Relaxed structures from a DFT study of these cases:
- HfCl4 adsorbed on a full inhibitor layer of butylphosphonic acid (bound by BuPO3H2 → PC4H10O3* + ½ H2; 5.6 per nm²) on bare TiN(100)
- the reaction [C4H9O3P]H* + HfCl4 → [C4H9O3P]HfCl3* + HCl at a full inhibitor layer of butylphosphonic acid (bound by BuPO3H2 → PC4H10O3* + ½ H2; 5.6 per nm²) on bare TiN(100)
- the reaction HfCl4 → HfCl3* + Cl* at a full inhibitor layer of butylphosphonic acid (bound by BuPO3H2 → PC4H10O3* + ½ H2; 5.6 per nm²) on bare TiN(100)
- HfCl4 adsorbed on a full inhibitor layer of butylphosphonic acid (bound by BuPO3H2 → PC4H10O3* + ½ H2; 5.6 per nm²), less one molecule per cell, on bare TiN(100)
- the reaction [C4H9O3P]H* + HfCl4 → [C4H9O3P]HfCl3* + HCl at a full inhibitor layer of butylphosphonic acid (bound by BuPO3H2 → PC4H10O3* + ½ H2; 5.6 per nm²), less one molecule per cell, on bare TiN(100)

They can include metastable forms and reference structures, such as a clean host or a free molecule. Learned potentials proposed many of the starting structures, and made any amorphous part.

A slab (C40H100N80O30P10Ti80), relaxed in r2SCAN+rVV10 with the first 80 atoms held:
340
Lattice="13.3585 0 0 0 13.3585 0 0 0 30" pbc="T T F"
N 0 0 6
N 6.679 0 6
Ti 4.676 0.668 6
Ti 11.355 0.668 6
N 2.672 1.336 6
N 9.351 1.336 6
Ti 0.668 2.004 6
Ti 7.347 2.004 6
N 5.343 2.672 6
N 12.023 2.672 6
Ti 3.34 3.34 6
Ti 10.019 3.34 6
N 1.336 4.008 6
N 8.015 4.008 6
Ti 6.011 4.676 6
Ti 12.691 4.676 6
N 4.008 5.343 6
N 10.687 5.343 6
Ti 2.004 6.011 6
Ti 8.683 6.011 6
N 0 6.679 6
N 6.679 6.679 6
Ti 4.676 7.347 6
Ti 11.355 7.347 6
N 2.672 8.015 6
N 9.351 8.015 6
Ti 0.668 8.683 6
Ti 7.347 8.683 6
N 5.343 9.351 6
N 12.023 9.351 6
Ti 3.34 10.019 6
Ti 10.019 10.019 6
N 1.336 10.687 6
N 8.015 10.687 6
Ti 6.011 11.355 6
Ti 12.691 11.355 6
N 4.008 12.023 6
N 10.687 12.023 6
Ti 2.004 12.691 6
Ti 8.683 12.691 6
Ti 0 0 8.112
Ti 6.679 0 8.112
N 4.676 0.668 8.112
N 11.355 0.668 8.112
Ti 2.672 1.336 8.112
Ti 9.351 1.336 8.112
N 0.668 2.004 8.112
N 7.347 2.004 8.112
Ti 5.343 2.672 8.112
Ti 12.023 2.672 8.112
N 3.34 3.34 8.112
N 10.019 3.34 8.112
Ti 1.336 4.008 8.112
Ti 8.015 4.008 8.112
N 6.011 4.676 8.112
N 12.691 4.676 8.112
Ti 4.008 5.343 8.112
Ti 10.687 5.343 8.112
N 2.004 6.011 8.112
N 8.683 6.011 8.112
Ti 0 6.679 8.112
Ti 6.679 6.679 8.112
N 4.676 7.347 8.112
N 11.355 7.347 8.112
Ti 2.672 8.015 8.112
Ti 9.351 8.015 8.112
N 0.668 8.683 8.112
N 7.347 8.683 8.112
Ti 5.343 9.351 8.112
Ti 12.023 9.351 8.112
N 3.34 10.019 8.112
N 10.019 10.019 8.112
Ti 1.336 10.687 8.112
Ti 8.015 10.687 8.112
N 6.011 11.355 8.112
N 12.691 11.355 8.112
Ti 4.008 12.023 8.112
Ti 10.687 12.023 8.112
N 2.004 12.691 8.112
N 8.683 12.691 8.112
Ti 4.675 0.671 10.228
Ti 11.356 0.665 10.222
Ti 0.667 2.007 10.228
Ti 7.349 2.001 10.222
Ti 3.341 3.337 10.222
Ti 10.018 3.343 10.228
Ti 6.011 4.679 10.228
Ti 12.692 4.673 10.222
Ti 2.003 6.015 10.228
Ti 8.685 6.009 10.222
Ti 4.677 7.345 10.222
Ti 11.354 7.351 10.228
Ti 0.669 8.681 10.222
Ti 7.347 8.687 10.228
Ti 3.339 10.022 10.228
Ti 10.021 10.016 10.222
Ti 6.013 11.352 10.222
Ti 12.69 11.358 10.228
Ti 2.005 12.688 10.222
Ti 8.683 12.694 10.228
N 0.002 0.002 10.256
N 6.678 -0.001 10.256
N 2.671 1.335 10.256
N 9.353 1.337 10.256
N 5.346 2.673 10.256
N 12.022 2.671 10.256
N 1.338 4.009 10.256
N 8.014 4.007 10.256
N 4.007 5.343 10.256
N 10.689 5.345 10.256
N -0.001 6.679 10.256
N 6.682 6.681 10.256
N 2.674 8.017 10.256
N 9.35 8.014 10.256
N 5.343 9.35 10.256
N 12.025 9.353 10.256
N 1.335 10.686 10.256
N 8.018 10.688 10.257
N 4.01 12.024 10.256
N 10.686 12.022 10.256
N 4.669 0.685 12.303
N 11.361 0.652 12.283
N 0.661 2.021 12.303
N 7.354 1.988 12.283
N 3.346 3.323 12.283
N 10.012 3.356 12.303
N 6.005 4.692 12.304
N 12.697 4.659 12.283
N 1.997 6.028 12.303
N 8.689 5.995 12.283
N 4.682 7.331 12.283
N 11.348 7.364 12.304
N 0.674 8.667 12.283
N 7.341 8.7 12.304
N 3.333 10.036 12.304
N 10.025 10.003 12.283
N 6.018 11.338 12.283
N 12.684 11.371 12.304
N 2.01 12.674 12.283
N 8.676 12.707 12.303
Ti -0.001 0.003 12.36
Ti 6.684 0.001 12.375
Ti 2.677 1.337 12.375
Ti 9.35 1.339 12.36
Ti 5.343 2.674 12.36
Ti 12.028 2.672 12.375
Ti 1.335 4.01 12.36
Ti 8.02 4.008 12.375
Ti 4.013 5.344 12.375
Ti 10.686 5.346 12.36
Ti 0.005 6.68 12.375
Ti 6.679 6.682 12.36
Ti 2.671 8.018 12.36
Ti 9.356 8.016 12.375
Ti 5.349 9.352 12.375
Ti 12.022 9.354 12.36
Ti 1.341 10.688 12.375
Ti 8.015 10.689 12.36
Ti 4.007 12.025 12.36
Ti 10.692 12.024 12.376
O 0.201 0.099 14.444
O 2.495 1.207 14.351
O 9.552 1.434 14.444
O 11.846 2.543 14.351
O 5.544 2.77 14.444
O 7.838 3.879 14.351
O 1.537 4.106 14.444
O 3.831 5.214 14.351
O 10.888 5.442 14.444
O 13.182 6.551 14.351
O 6.88 6.778 14.444
O 9.174 7.886 14.351
O 2.872 8.114 14.444
O 5.166 9.222 14.351
O 12.224 9.45 14.444
O 1.159 10.558 14.351
O 8.216 10.786 14.444
O 10.51 11.894 14.351
O 4.209 12.121 14.444
O 6.503 13.229 14.351
P 1.311 0.826 15.225
P 10.662 2.162 15.225
P 6.654 3.497 15.225
P 2.647 4.833 15.225
P 11.998 6.169 15.225
P 7.99 7.505 15.225
P 3.983 8.841 15.225
P 13.334 10.177 15.225
P 9.326 11.513 15.225
P 5.319 12.848 15.225
H 8.924 0.253 15.291
H 4.916 1.588 15.291
H 0.909 2.925 15.29
H 10.26 4.26 15.29
H 6.252 5.596 15.29
H 2.244 6.932 15.29
H 11.596 8.268 15.29
H 7.588 9.604 15.291
H 3.58 10.939 15.29
H 12.932 12.276 15.291
O 4.767 0.797 15.892
O 0.759 2.133 15.892
O 10.11 3.469 15.892
O 6.102 4.805 15.892
O 2.095 6.141 15.892
O 11.446 7.477 15.892
O 7.438 8.812 15.892
O 3.431 10.148 15.892
O 12.782 11.484 15.892
O 8.774 12.82 15.892
H 11.322 0.164 16.296
H 7.315 1.5 16.296
H 3.307 2.836 16.296
H 12.658 4.172 16.296
H 8.651 5.507 16.296
H 4.643 6.843 16.295
H 0.635 8.179 16.296
H 9.986 9.515 16.296
H 5.979 10.851 16.295
H 1.971 12.187 16.297
C 11.196 1.196 16.634
C 7.188 2.531 16.634
C 3.18 3.867 16.634
C 12.532 5.203 16.634
C 8.524 6.539 16.634
C 4.516 7.874 16.634
C 0.509 9.211 16.634
C 9.86 10.547 16.634
C 5.852 11.882 16.634
C 1.845 13.219 16.634
H 2.841 0.248 16.857
H 12.192 1.583 16.857
H 8.185 2.919 16.857
H 4.177 4.255 16.857
H 0.17 5.591 16.857
H 9.521 6.926 16.857
H 5.513 8.262 16.857
H 1.506 9.598 16.857
H 10.857 10.934 16.857
H 6.849 12.269 16.857
H 9.32 0.891 17.674
H 5.312 2.227 17.673
H 1.304 3.562 17.673
H 10.655 4.899 17.673
H 6.648 6.234 17.673
H 2.64 7.57 17.672
H 11.991 8.907 17.673
H 7.983 10.243 17.673
H 3.975 11.579 17.672
H 13.328 12.914 17.674
C 10.323 1.258 17.889
C 6.316 2.593 17.889
C 2.308 3.93 17.889
C 11.659 5.265 17.889
C 7.652 6.601 17.889
C 3.644 7.936 17.888
C 12.995 9.273 17.889
C 8.987 10.608 17.889
C 4.98 11.944 17.888
C 0.973 13.282 17.889
H 0.871 0.965 18.212
H 10.222 2.3 18.213
H 6.215 3.635 18.214
H 2.207 4.971 18.213
H 11.558 6.307 18.213
H 7.55 7.642 18.213
H 3.544 8.977 18.214
H 12.895 10.315 18.214
H 8.887 11.65 18.215
H 4.88 12.985 18.215
H 7.082 0.739 18.652
H 3.076 2.077 18.654
H 12.426 3.412 18.654
H 8.419 4.748 18.654
H 4.409 6.081 18.651
H 0.403 7.419 18.653
H 9.753 8.754 18.652
H 5.744 10.088 18.65
H 1.741 11.43 18.656
H 11.091 12.764 18.655
C 10.928 0.429 19.016
C 6.919 1.762 19.015
C 2.913 3.101 19.016
C 12.264 4.436 19.016
C 8.256 5.771 19.016
C 4.247 7.105 19.015
C 0.241 8.443 19.015
C 9.591 9.777 19.015
C 5.582 11.111 19.014
C 1.578 12.454 19.017
H 11.921 0.822 19.259
H 7.912 2.155 19.259
H 3.905 3.494 19.259
H 13.257 4.829 19.259
H 9.249 6.165 19.259
H 5.24 7.497 19.259
H 1.234 8.835 19.258
H 10.584 10.169 19.259
H 6.575 11.502 19.259
H 2.571 12.848 19.259
H 5.076 1.301 20.064
H 1.07 2.639 20.066
H 10.421 3.975 20.066
H 6.413 5.309 20.065
H 2.403 6.644 20.063
H 11.756 7.983 20.066
H 7.747 9.316 20.064
H 3.738 10.651 20.062
H 13.094 11.993 20.069
H 9.086 13.326 20.067
C 10.07 0.396 20.273
C 6.061 1.728 20.271
C 2.054 3.067 20.272
C 11.406 4.402 20.272
C 7.398 5.737 20.272
C 3.389 7.07 20.271
C 12.742 8.409 20.272
C 8.733 9.742 20.271
C 4.723 11.076 20.27
C 0.721 12.422 20.274
H 0.565 0.07 20.671
H 9.915 1.402 20.671
H 5.906 2.734 20.671
H 1.898 4.073 20.67
H 11.251 5.408 20.671
H 7.242 6.743 20.671
H 3.235 8.075 20.671
H 12.588 9.415 20.671
H 8.579 10.748 20.671
H 4.57 12.082 20.671
H 6.528 1.127 21.054
H 2.523 2.467 21.056
H 11.874 3.802 21.056
H 7.866 5.137 21.055
H 3.856 6.467 21.053
H 13.21 7.808 21.055
H 9.2 9.14 21.054
H 5.189 10.473 21.052
H 1.19 11.823 21.058
H 10.539 13.155 21.056

A slab (C36Cl4H90HfN80O27P9Ti80), relaxed in r2SCAN+rVV10 with the first 80 atoms held:
327
Lattice="13.3585 0 0 0 13.3585 0 0 0 30" pbc="T T F"
N 0 0 6
N 6.679 0 6
Ti 4.676 0.668 6
Ti 11.355 0.668 6
N 2.672 1.336 6
N 9.351 1.336 6
Ti 0.668 2.004 6
Ti 7.347 2.004 6
N 5.343 2.672 6
N 12.023 2.672 6
Ti 3.34 3.34 6
Ti 10.019 3.34 6
N 1.336 4.008 6
N 8.015 4.008 6
Ti 6.011 4.676 6
Ti 12.691 4.676 6
N 4.008 5.343 6
N 10.687 5.343 6
Ti 2.004 6.011 6
Ti 8.683 6.011 6
N 0 6.679 6
N 6.679 6.679 6
Ti 4.676 7.347 6
Ti 11.355 7.347 6
N 2.672 8.015 6
N 9.351 8.015 6
Ti 0.668 8.683 6
Ti 7.347 8.683 6
N 5.343 9.351 6
N 12.023 9.351 6
Ti 3.34 10.019 6
Ti 10.019 10.019 6
N 1.336 10.687 6
N 8.015 10.687 6
Ti 6.011 11.355 6
Ti 12.691 11.355 6
N 4.008 12.023 6
N 10.687 12.023 6
Ti 2.004 12.691 6
Ti 8.683 12.691 6
Ti 0 0 8.112
Ti 6.679 0 8.112
N 4.676 0.668 8.112
N 11.355 0.668 8.112
Ti 2.672 1.336 8.112
Ti 9.351 1.336 8.112
N 0.668 2.004 8.112
N 7.347 2.004 8.112
Ti 5.343 2.672 8.112
Ti 12.023 2.672 8.112
N 3.34 3.34 8.112
N 10.019 3.34 8.112
Ti 1.336 4.008 8.112
Ti 8.015 4.008 8.112
N 6.011 4.676 8.112
N 12.691 4.676 8.112
Ti 4.008 5.343 8.112
Ti 10.687 5.343 8.112
N 2.004 6.011 8.112
N 8.683 6.011 8.112
Ti 0 6.679 8.112
Ti 6.679 6.679 8.112
N 4.676 7.347 8.112
N 11.355 7.347 8.112
Ti 2.672 8.015 8.112
Ti 9.351 8.015 8.112
N 0.668 8.683 8.112
N 7.347 8.683 8.112
Ti 5.343 9.351 8.112
Ti 12.023 9.351 8.112
N 3.34 10.019 8.112
N 10.019 10.019 8.112
Ti 1.336 10.687 8.112
Ti 8.015 10.687 8.112
N 6.011 11.355 8.112
N 12.691 11.355 8.112
Ti 4.008 12.023 8.112
Ti 10.687 12.023 8.112
N 2.004 12.691 8.112
N 8.683 12.691 8.112
Ti 4.676 0.675 10.235
Ti 11.355 0.661 10.225
Ti 0.666 2.008 10.231
Ti 7.352 2.005 10.225
Ti 3.338 3.335 10.225
Ti 10.019 3.341 10.223
N 8.013 4.004 10.249
Ti 5.999 4.659 10.222
Ti 12.685 4.672 10.225
N 4.001 5.343 10.249
N 10.69 5.344 10.247
Ti 1.995 6.016 10.236
Ti 8.694 5.985 10.21
N 6.679 6.68 10.232
Ti 4.657 7.35 10.216
Ti 11.376 7.347 10.22
N 9.351 8.015 10.234
Ti 0.678 8.683 10.226
Ti 7.334 8.712 10.215
Ti 3.349 10.024 10.239
Ti 10.027 10.037 10.214
Ti 6.014 11.352 10.224
Ti 12.693 11.359 10.229
Ti 2.008 12.687 10.226
Ti 8.677 12.687 10.23
N 0.003 0.002 10.259
N 6.679 0.001 10.259
N 2.671 1.335 10.26
N 9.352 1.334 10.259
N 5.343 2.668 10.258
N 12.021 2.669 10.259
N 1.334 4.01 10.258
N 0.002 6.679 10.26
N 2.671 8.018 10.261
N 5.34 9.351 10.254
N 12.028 9.353 10.252
N 1.34 10.687 10.26
N 8.018 10.69 10.261
N 4.012 12.025 10.263
N 10.688 12.027 10.257
Ti 6.682 6.679 12.21
Ti 9.344 8.012 12.209
N 11.36 0.649 12.287
N 4.67 0.688 12.312
N 0.656 2.022 12.308
N 7.353 1.992 12.292
N 3.343 3.329 12.295
N 10.008 3.355 12.294
N 6.003 4.7 12.305
N 12.69 4.662 12.29
Ti 3.998 5.343 12.337
Ti 10.668 5.347 12.35
N 1.994 6.03 12.325
N 8.674 6.027 12.331
N 4.69 7.326 12.287
N 11.332 7.368 12.299
N 0.675 8.668 12.291
N 7.36 8.667 12.339
Ti 12.026 9.358 12.346
N 3.345 10.033 12.327
N 10.026 9.992 12.28
N 6.024 11.334 12.288
N 12.686 11.37 12.305
N 2.014 12.675 12.291
N 8.676 12.703 12.305
Ti 6.69 0.001 12.38
Ti 13.357 0 12.364
Ti 2.679 1.343 12.383
Ti 9.346 1.341 12.367
Ti 5.351 2.683 12.364
Ti 12.024 2.672 12.384
Ti 1.327 4.016 12.357
Ti 8.021 4.023 12.371
Ti 13.353 6.685 12.386
Ti 2.685 8.019 12.37
Ti 5.367 9.34 12.381
Ti 1.348 10.685 12.379
Ti 8.01 10.667 12.406
Ti 4.011 12.024 12.371
Ti 10.687 12.018 12.386
O 2.481 1.224 14.363
O 9.535 1.42 14.44
O 11.827 2.533 14.358
O 7.875 3.941 14.353
O 3.811 5.214 14.406
O 10.803 5.411 14.408
O 13.073 6.606 14.368
O 5.266 9.163 14.379
O 12.229 9.465 14.434
O 1.171 10.555 14.364
O 8.23 10.71 14.409
O 10.511 11.862 14.356
O 6.517 13.248 14.355
O 0.196 0.091 14.452
O 5.571 2.831 14.462
O 1.5 4.132 14.454
O 2.946 8.098 14.481
O 4.223 12.142 14.462
H 5.155 5.17 15.149
P 1.299 0.829 15.232
P 10.643 2.14 15.229
P 6.651 3.651 15.198
P 11.835 6.249 15.175
H 11.517 8.364 15.178
P 4.063 8.833 15.246
P 13.343 10.172 15.228
P 9.309 11.443 15.199
P 5.334 12.881 15.235
H 8.883 0.178 15.289
H 4.97 1.636 15.301
H 0.84 2.917 15.302
H 10.156 4.22 15.306
P 2.578 4.865 15.252
H 2.275 6.985 15.293
H 3.64 10.939 15.29
H 12.925 12.262 15.317
O 6.016 5.019 15.653
O 11.116 7.561 15.655
O 4.791 0.841 15.89
O 0.727 2.129 15.905
O 10.093 3.435 15.919
O 2.037 6.191 15.877
O 3.497 10.142 15.89
O 12.788 11.467 15.915
O 8.755 12.745 15.883
H 0.632 8.146 16.24
H 9.988 9.435 16.234
H 11.287 0.13 16.285
H 12.573 4.358 16.323
H 4.82 6.873 16.349
H 6.039 10.906 16.305
H 1.987 12.202 16.305
H 7.433 1.803 16.377
H 3.239 2.884 16.356
C 11.157 1.157 16.633
C 12.362 5.383 16.646
C 0.501 9.165 16.614
C 9.819 10.451 16.595
C 1.84 13.231 16.645
C 7.177 2.821 16.693
C 3.09 3.917 16.681
C 4.634 7.899 16.669
C 5.863 11.928 16.652
H 2.829 0.275 16.877
H 12.148 1.54 16.888
H 4.075 4.313 16.946
H 13.326 5.829 16.906
H 5.62 8.323 16.892
H 1.496 9.542 16.865
H 10.788 10.856 16.897
H 6.842 12.346 16.893
H 8.12 3.299 16.968
H 7.918 9.958 17.501
H 9.242 0.866 17.605
H 5.259 2.382 17.606
H 10.43 5.048 17.577
H 11.98 8.772 17.619
H 1.177 3.622 17.654
H 2.752 7.558 17.671
H 3.975 11.574 17.659
H 13.31 12.913 17.661
C 8.863 10.432 17.785
C 10.245 1.208 17.86
C 6.229 2.792 17.89
C 2.174 3.987 17.904
C 11.431 5.383 17.856
C 3.751 7.924 17.915
C 12.965 9.183 17.854
C 4.965 11.969 17.889
C 0.953 13.275 17.891
H 8.624 11.458 18.082
H 0.849 0.952 18.231
H 10.149 2.243 18.203
H 6.06 3.814 18.248
H 2.065 5.031 18.218
H 11.328 6.402 18.244
H 12.808 10.218 18.179
H 4.831 13.009 18.205
H 3.635 8.956 18.265
H 12.181 3.477 18.491
H 7.035 0.944 18.615
H 4.517 6.053 18.641
H 0.434 7.364 18.644
H 1.711 11.409 18.633
H 10.961 12.686 18.608
H 2.924 2.14 18.698
H 9.717 8.67 18.672
H 5.767 10.143 18.678
C 11.992 4.462 18.935
C 10.793 0.343 18.989
C 6.812 1.941 19.014
C 4.331 7.062 19.032
C 0.23 8.384 18.994
C 9.473 9.696 18.972
C 5.574 11.164 19.03
C 1.543 12.426 19.011
C 2.739 3.161 19.054
H 1.205 8.816 19.243
H 10.427 10.171 19.231
H 11.779 0.719 19.286
H 7.776 2.362 19.324
H 3.718 3.562 19.336
H 12.969 4.839 19.257
Cl 8.107 6.169 19.269
H 5.312 7.455 19.325
H 6.553 11.585 19.28
H 2.533 12.814 19.275
H 10.11 3.897 19.846
H 4.949 1.333 19.943
H 8.899 13.234 19.937
H 0.858 2.685 20.024
H 2.431 6.604 19.97
H 11.743 7.884 20.021
H 7.62 9.18 19.984
H 13.045 11.944 20.024
C 11.082 4.3 20.142
H 3.734 10.661 20.067
C 9.876 0.289 20.203
C 5.894 1.809 20.219
C 3.418 6.982 20.248
C 12.716 8.333 20.239
C 8.569 9.68 20.195
C 1.829 3.121 20.273
C 4.707 11.112 20.28
C 0.666 12.37 20.253
H 8.336 10.694 20.529
H 9.707 1.286 20.618
H 5.656 2.786 20.648
H 10.927 5.269 20.628
H 12.531 9.336 20.634
H 0.502 0.011 20.665
H 1.649 4.125 20.664
H 3.277 7.968 20.7
H 4.525 12.114 20.677
H 11.51 3.628 20.889
H 6.356 1.208 21.006
H 3.826 6.322 21.015
H 13.184 7.745 21.032
H 9.052 9.172 21.034
H 1.123 11.759 21.035
H 10.299 13.024 20.995
H 2.268 2.524 21.075
H 5.183 10.522 21.066
Hf 8.208 6.08 21.575
Cl 8.068 3.887 22.259
Cl 6.358 7.176 22.39
Cl 10.058 7.047 22.568
